Relaxed crystal structures

SrSnO (P4/mmm), relaxed in r2SCAN:
{"group": "P4/mmm", "cell": {"a": 3.328, "c": 12.039}, "sites": [["Sr", "2g", 0, 0, 0.2478], ["Sn", "1c", 0.5, 0.5, 0], ["Sn", "1d", 0.5, 0.5, 0.5], ["O", "2h", 0.5, 0.5, 0.1878]]}

SrSnO (P4/nmm), relaxed in r2SCAN:
{"group": "P4/nmm", "origin": 2, "cell": {"a": 3.576, "c": 19.847}, "sites": [["Sr", "2c", 0.25, 0.25, 0.0655], ["Sr", "2c", 0.25, 0.25, 0.8021], ["O", "2c", 0.25, 0.25, 0.1923], ["O", "2c", 0.25, 0.25, 0.9327], ["Sn", "2c", 0.25, 0.25, 0.3347], ["Sn", "2c", 0.25, 0.25, 0.5546]]}

SrSnO (P21/m), relaxed in r2SCAN:
{"group": "P2_1/m", "cell": {"a": 5.06, "b": 5.029, "c": 28.221, "beta": 99.2}, "sites": [["O", "2e", 0.2531, 0.25, 0.0031], ["Sr", "2e", 0.7505, 0.25, 0.0002], ["O", "2e", 0.835, 0.25, 0.0946], ["Sr", "2e", 0.3347, 0.25, 0.0941], ["O", "2e", 0.6667, 0.25, 0.9056], ["Sr", "2e", 0.1671, 0.25, 0.9068], ["O", "2e", 0.4188, 0.25, 0.1926], ["Sr", "2e", 0.9242, 0.25, 0.1902], ["O", "2e", 0.0936, 0.25, 0.8206], ["Sr", "2e", 0.5827, 0.25, 0.8124], ["Sn", "2e", 0.5397, 0.25, 0.2751], ["Sn", "2e", 0.3018, 0.75, 0.309], ["Sn", "2e", 0.8566, 0.75, 0.3651], ["Sn", "2e", 0.9338, 0.25, 0.4194], ["Sn", "2e", 0.4815, 0.25, 0.4729]]}

SrSnO (P21/m), relaxed in r2SCAN:
{"group": "P2_1/m", "cell": {"a": 5.058, "b": 5.046, "c": 72.7, "beta": 93.56}, "sites": [["O", "2e", 0.25, 0.25, 0], ["Sr", "2e", 0.75, 0.25, 0], ["O", "2e", 0.7819, 0.25, 0.036], ["Sr", "2e", 0.2819, 0.25, 0.036], ["O", "2e", 0.3139, 0.25, 0.0721], ["Sr", "2e", 0.8138, 0.25, 0.072], ["O", "2e", 0.8459, 0.25, 0.108], ["Sr", "2e", 0.3459, 0.25, 0.108], ["O", "2e", 0.3784, 0.25, 0.1444], ["Sr", "2e", 0.878, 0.25, 0.144], ["O", "2e", 0.9108, 0.25, 0.1803], ["Sr", "2e", 0.4107, 0.25, 0.1799], ["O", "2e", 0.441, 0.25, 0.2176], ["Sr", "2e", 0.9475, 0.25, 0.2169], ["O", "2e", 0.7181, 0.25, 0.964], ["Sr", "2e", 0.2181, 0.25, 0.964], ["O", "2e", 0.1863, 0.25, 0.9282], ["Sr", "2e", 0.6862, 0.25, 0.928], ["O", "2e", 0.6543, 0.25, 0.892], ["Sr", "2e", 0.1543, 0.25, 0.8921], ["O", "2e", 0.1231, 0.25, 0.8568], ["Sr", "2e", 0.6224, 0.25, 0.8561], ["O", "2e", 0.5907, 0.25, 0.8198], ["Sr", "2e", 0.0905, 0.25, 0.8203], ["O", "2e", 0.0643, 0.25, 0.7871], ["Sr", "2e", 0.5578, 0.25, 0.7841], ["Sn", "2e", 0.5139, 0.25, 0.2494], ["Sn", "2e", 0.2575, 0.75, 0.2622], ["Sn", "2e", 0.7812, 0.75, 0.2839], ["Sn", "2e", 0.8303, 0.25, 0.3045], ["Sn", "2e", 0.3485, 0.25, 0.325], ["Sn", "2e", 0.3619, 0.75, 0.3456], ["Sn", "2e", 0.8803, 0.75, 0.3662], ["Sn", "2e", 0.8989, 0.25, 0.3868], ["Sn", "2e", 0.4173, 0.25, 0.4074], ["Sn", "2e", 0.4355, 0.75, 0.428], ["Sn", "2e", 0.9539, 0.75, 0.4486], ["Sn", "2e", 0.9724, 0.25, 0.4692], ["Sn", "2e", 0.4908, 0.25, 0.4897]]}

SrSnO (C2/m), relaxed in r2SCAN:
{"group": "C2/m", "cell": {"a": 15.385, "b": 5.01, "c": 44.414, "beta": 93.81}, "sites": [["O", "4i", 0.9227, 0, 0.0292], ["O", "4i", 0.2552, 0, 0.0295], ["O", "4i", 0.589, 0, 0.0298], ["Sr", "4i", 0.089, 0, 0.0295], ["Sr", "4i", 0.4221, 0, 0.0293], ["Sr", "4i", 0.7558, 0, 0.0294], ["O", "4i", 0.1005, 0, 0.0892], ["O", "4i", 0.4334, 0, 0.0874], ["O", "4i", 0.7667, 0, 0.0874], ["Sr", "4i", 0.9334, 0, 0.0882], ["Sr", "4i", 0.2671, 0, 0.0882], ["Sr", "4i", 0.6002, 0, 0.0883], ["O", "4i", 0.9474, 0, 0.1471], ["O", "4i", 0.2759, 0, 0.1476], ["O", "4i", 0.6114, 0, 0.1482], ["Sr", "4i", 0.1118, 0, 0.1468], ["Sr", "4i", 0.4438, 0, 0.1469], ["Sr", "4i", 0.7785, 0, 0.1469], ["O", "4i", 0.1231, 0, 0.2123], ["O", "4i", 0.4563, 0, 0.2018], ["O", "4i", 0.7875, 0, 0.2012], ["Sr", "4i", 0.9505, 0, 0.2067], ["Sr", "4i", 0.2967, 0, 0.2083], ["Sr", "4i", 0.6225, 0, 0.2059], ["Sn", "4i", 0.1358, 0, 0.2616], ["Sn", "4i", 0.7419, 0, 0.2772], ["Sn", "4i", 0.9474, 0, 0.2861], ["Sn", "4i", 0.4802, 0, 0.3205], ["Sn", "4i", 0.6646, 0, 0.3348], ["Sn", "4i", 0.2121, 0, 0.3651], ["Sn", "4i", 0.3968, 0, 0.3761], ["Sn", "4i", 0.9442, 0, 0.4068], ["Sn", "4i", 0.1285, 0, 0.4204], ["Sn", "4i", 0.6757, 0, 0.4512], ["Sn", "4i", 0.8609, 0, 0.4624], ["Sn", "4i", 0.4078, 0, 0.4933]]}

SrSnO (P21/m), relaxed in r2SCAN:
{"group": "P2_1/m", "cell": {"a": 4.989, "b": 4.878, "c": 5.386, "beta": 91.77}, "sites": [["O", "2e", 0.743, 0.25, 0.1111], ["Sr", "2e", 0.2417, 0.25, 0.0067], ["Sn", "2e", 0.7134, 0.25, 0.5036]]}

SrSnO (P3m1), relaxed in r2SCAN:
{"group": "P3m1", "cell": {"a": 3.745, "c": 20.962}, "sites": [["Sr", "1a", 0, 0, 0], ["O", "1b", "1/3", "2/3", 0.0605], ["Sr", "1c", "2/3", "1/3", 0.1402], ["O", "1a", 0, 0, 0.2005], ["Sr", "1b", "1/3", "2/3", 0.2802], ["O", "1c", "2/3", "1/3", 0.3405], ["Sr", "1a", 0, 0, 0.4202], ["O", "1b", "1/3", "2/3", 0.4771], ["Sn", "1c", "2/3", "1/3", 0.5587], ["Sn", "1a", 0, 0, 0.6711], ["Sn", "1b", "1/3", "2/3", 0.7744], ["Sn", "1c", "2/3", "1/3", 0.871]]}

SrSnO (C2/m), relaxed in r2SCAN:
{"group": "C2/m", "cell": {"a": 15.561, "b": 5.031, "c": 42.716, "beta": 89.37}, "sites": [["O", "4i", 0.9163, 0, 0.0303], ["O", "4i", 0.2489, 0, 0.0304], ["O", "4i", 0.5821, 0, 0.0306], ["Sr", "4i", 0.0825, 0, 0.0304], ["Sr", "4i", 0.4156, 0, 0.0303], ["Sr", "4i", 0.7491, 0, 0.0303], ["O", "4i", 0.0805, 0, 0.0918], ["O", "4i", 0.4139, 0, 0.091], ["O", "4i", 0.7474, 0, 0.0901], ["Sr", "4i", 0.9141, 0, 0.0911], ["Sr", "4i", 0.2472, 0, 0.0911], ["Sr", "4i", 0.5805, 0, 0.0912], ["O", "4i", 0.9142, 0, 0.1524], ["O", "4i", 0.2442, 0, 0.1521], ["O", "4i", 0.5778, 0, 0.1525], ["Sr", "4i", 0.0793, 0, 0.1521], ["Sr", "4i", 0.4112, 0, 0.1518], ["Sr", "4i", 0.7457, 0, 0.1511], ["O", "4i", 0.0785, 0, 0.2157], ["O", "4i", 0.4112, 0, 0.2104], ["O", "4i", 0.7438, 0, 0.2072], ["Sr", "4i", 0.9026, 0, 0.2128], ["Sr", "4i", 0.2443, 0, 0.2157], ["Sr", "4i", 0.5828, 0, 0.2124], ["Sn", "4i", 0.0605, 0, 0.2684], ["Sn", "4i", 0.6564, 0, 0.2902], ["Sn", "4i", 0.8383, 0, 0.303], ["Sn", "4i", 0.3815, 0, 0.3396], ["Sn", "4i", 0.5642, 0, 0.3494], ["Sn", "4i", 0.1047, 0, 0.3815], ["Sn", "4i", 0.2839, 0, 0.3963], ["Sn", "4i", 0.8274, 0, 0.4273], ["Sn", "4i", 0.0087, 0, 0.4391], ["Sn", "4i", 0.5484, 0, 0.4712], ["Sn", "4i", 0.7293, 0, 0.4843], ["Sn", "4i", 0.4193, 0, 0.2666]]}

SrSnO (P-1), relaxed in r2SCAN:
{"group": "P-1", "cell": {"a": 8.121, "b": 5.033, "c": 44.26, "alpha": 89.57, "beta": 86.56, "gamma": 108.22}, "sites": [["O", "2i", 0.1547, 0.0754, 0.0293], ["O", "2i", 0.8223, 0.409, 0.0298], ["O", "2i", 0.4897, 0.7428, 0.0295], ["Sr", "2i", 0.8223, 0.9091, 0.0295], ["Sr", "2i", 0.4887, 0.2423, 0.0294], ["Sr", "2i", 0.1558, 0.5759, 0.0294], ["Sr", "2i", 0.1335, 0.0608, 0.0884], ["Sr", "2i", 0.8001, 0.3939, 0.0884], ["Sr", "2i", 0.4666, 0.7272, 0.0883], ["O", "2i", 0.8002, 0.8938, 0.0893], ["O", "2i", 0.467, 0.2274, 0.0875], ["O", "2i", 0.1333, 0.5608, 0.0877], ["O", "2i", 0.1071, 0.044, 0.1478], ["O", "2i", 0.7773, 0.3781, 0.1485], ["O", "2i", 0.4487, 0.714, 0.1472], ["Sr", "2i", 0.7796, 0.8797, 0.1474], ["Sr", "2i", 0.4435, 0.2119, 0.1465], ["Sr", "2i", 0.1101, 0.5454, 0.1473], ["Sr", "2i", 0.1012, 1.0375, 0.2088], ["Sr", "2i", 0.7551, 0.3659, 0.2068], ["Sr", "2i", 0.4106, 0.6932, 0.2051], ["O", "2i", 0.7581, 0.8562, 0.2113], ["O", "2i", 0.426, 0.197, 0.2012], ["O", "2i", 0.088, 0.531, 0.2024], ["Sn", "2i", 0.7097, 0.8864, 0.2612], ["Sn", "2i", 0.3923, 0.427, 0.2771], ["Sn", "2i", 0.2622, 0.8583, 0.3025], ["Sn", "2i", 0.8899, 0.6959, 0.3081], ["Sn", "2i", 0.8061, 0.1529, 0.3408], ["Sn", "2i", 0.4391, -0.0146, 0.3572], ["Sn", "2i", 0.3422, 0.434, 0.3868], ["Sn", "2i", 0.9713, 0.2446, 0.3973], ["Sn", "2i", 0.8787, 0.6954, 0.4285], ["Sn", "2i", 0.5102, 0.5094, 0.4422], ["Sn", "2i", 0.4159, 0.9599, 0.4723], ["Sn", "2i", 0.0464, 0.7744, 0.4844]]}

SrSnO (P4/nmm), relaxed in r2SCAN:
{"group": "P4/nmm", "origin": 2, "cell": {"a": 4.26, "c": 9.046}, "sites": [["O", "2a", 0.75, 0.25, 0], ["Sr", "2c", 0.25, 0.25, 0.1143], ["Sn", "2c", 0.25, 0.25, 0.5397]]}

SrSnO (P21/m), relaxed in r2SCAN:
{"group": "P2_1/m", "cell": {"a": 8.094, "b": 5, "c": 42.809, "beta": 92.93}, "sites": [["O", "2e", 0.8517, 0.75, 0.0092], ["Sr", "2e", 0.8519, 0.25, 0.0095], ["O", "2e", 0.557, 0.25, 0.029], ["Sr", "2e", 0.5575, 0.75, 0.029], ["O", "2e", 0.2634, 0.75, 0.0491], ["Sr", "2e", 0.2632, 0.25, 0.0484], ["O", "2e", 0.9662, 0.25, 0.0666], ["Sr", "2e", 0.9665, 0.75, 0.0672], ["O", "2e", 0.6703, 0.75, 0.0865], ["Sr", "2e", 0.6722, 0.25, 0.0872], ["O", "2e", 0.3827, 0.25, 0.1073], ["Sr", "2e", 0.3772, 0.75, 0.1065], ["O", "2e", 0.0835, 0.75, 0.1248], ["Sr", "2e", 0.0805, 0.25, 0.1246], ["O", "2e", 0.7859, 0.25, 0.1456], ["Sr", "2e", 0.7873, 0.75, 0.1445], ["O", "2e", 0.4947, 0.75, 0.1685], ["Sr", "2e", 0.4911, 0.25, 0.1658], ["O", "2e", 0.1955, 0.25, 0.1783], ["Sr", "2e", 0.193, 0.75, 0.1827], ["O", "2e", 0.8941, 0.75, 0.1985], ["Sr", "2e", 0.9331, 0.25, 0.2041], ["O", "2e", 0.6577, 0.25, 0.2279], ["Sr", "2e", 0.63, 0.75, 0.2217], ["Sn", "2e", 0.7035, 0.25, 0.2766], ["Sn", "2e", 0.2319, 0.75, 0.2659], ["Sn", "2e", 0.9029, 0.75, 0.2912], ["Sn", "2e", 0.3632, 0.25, 0.2951], ["Sn", "2e", 0.8993, 0.75, 0.3585], ["Sn", "2e", 0.3986, 0.25, 0.3614], ["Sn", "2e", 0.0612, 0.25, 0.3798], ["Sn", "2e", 0.5653, 0.75, 0.3799], ["Sn", "2e", 0.0754, 0.25, 0.4466], ["Sn", "2e", 0.5809, 0.75, 0.4468], ["Sn", "2e", 0.2428, 0.75, 0.4657], ["Sn", "2e", 0.7421, 0.25, 0.4674]]}

SrSnO (P21/m), relaxed in r2SCAN:
{"group": "P2_1/m", "cell": {"a": 8.087, "b": 4.98, "c": 29.129, "beta": 97.42}, "sites": [["Sr", "2e", 0.0026, 0.25, 0.3999], ["Sr", "2e", 0.1277, 0.25, 0.2861], ["Sr", "2e", 0.1705, 0.25, 0.6899], ["Sr", "2e", 0.2795, 0.25, 0.5704], ["Sr", "2e", 0.4313, 0.25, 0.4569], ["Sr", "2e", 0.5818, 0.25, 0.3436], ["Sr", "2e", 0.7081, 0.25, 0.6306], ["Sr", "2e", 0.8577, 0.25, 0.5152], ["Sn", "2e", 0.1252, 0.25, 0.0742], ["Sn", "2e", 0.1965, 0.25, 0.1719], ["Sn", "2e", 0.3346, 0.25, 0.8168], ["Sn", "2e", 0.3685, 0.25, 0.916], ["Sn", "2e", 0.5314, 0.25, 0.2216], ["Sn", "2e", 0.7195, 0.25, 0.9521], ["Sn", "2e", 0.7674, 0.25, 0.051], ["Sn", "2e", 0.964, 0.25, 0.7977], ["O", "2e", 0.1444, 0.25, 0.4848], ["O", "2e", 0.2864, 0.25, 0.3648], ["O", "2e", 0.4188, 0.25, 0.6497], ["O", "2e", 0.5736, 0.25, 0.5435], ["O", "2e", 0.7152, 0.25, 0.4294], ["O", "2e", 0.8731, 0.25, 0.3195], ["O", "2e", 0.9036, 0.25, 0.7257], ["O", "2e", 0.9935, 0.25, 0.6015]]}
